Relaxed crystal structures

Zn2HfO4 (P4322), relaxed in r2SCAN:
{"group": "P4_322", "cell": {"a": 6.172, "c": 8.61}, "sites": [["Zn", "4a", 0, 0.2224, 0], ["Zn", "4c", 0.2557, 0.2557, 0.625], ["Hf", "4b", 0.5, 0.2278, 0], ["O", "8d", 0.0072, 0.254, 0.2431], ["O", "8d", 0.2592, 0.4788, 0.0096]]}

Zn2ZrO4 (P4322), relaxed in r2SCAN:
{"group": "P4_322", "cell": {"a": 6.192, "c": 8.628}, "sites": [["Zn", "4a", 0, 0.2207, 0], ["Zn", "4c", 0.2567, 0.2567, 0.625], ["Zr", "4b", 0.5, 0.2248, 0], ["O", "8d", 0.0047, 0.2521, 0.242], ["O", "8d", 0.2581, 0.478, 0.0086]]}

Cd2TiO4 (P4322), relaxed in r2SCAN:
{"group": "P4_322", "cell": {"a": 6.459, "c": 8.74}, "sites": [["Cd", "4a", 0, 0.2618, 0], ["Cd", "4c", 0.2484, 0.2484, 0.625], ["Ti", "4b", 0.5, 0.2567, 0], ["O", "8d", 0.0532, 0.283, 0.263], ["O", "8d", 0.2828, 0.4826, 0.0251]]}

Mg2ZrO4 (P4322), relaxed in r2SCAN:
{"group": "P4_322", "cell": {"a": 6.171, "c": 8.675}, "sites": [["Mg", "4a", 0, 0.2294, 0], ["Mg", "4c", 0.2529, 0.2529, 0.625], ["Zr", "4b", 0.5, 0.2257, 0], ["O", "8d", 0.0097, 0.2508, 0.2409], ["O", "8d", 0.2524, 0.477, 0.0085]]}
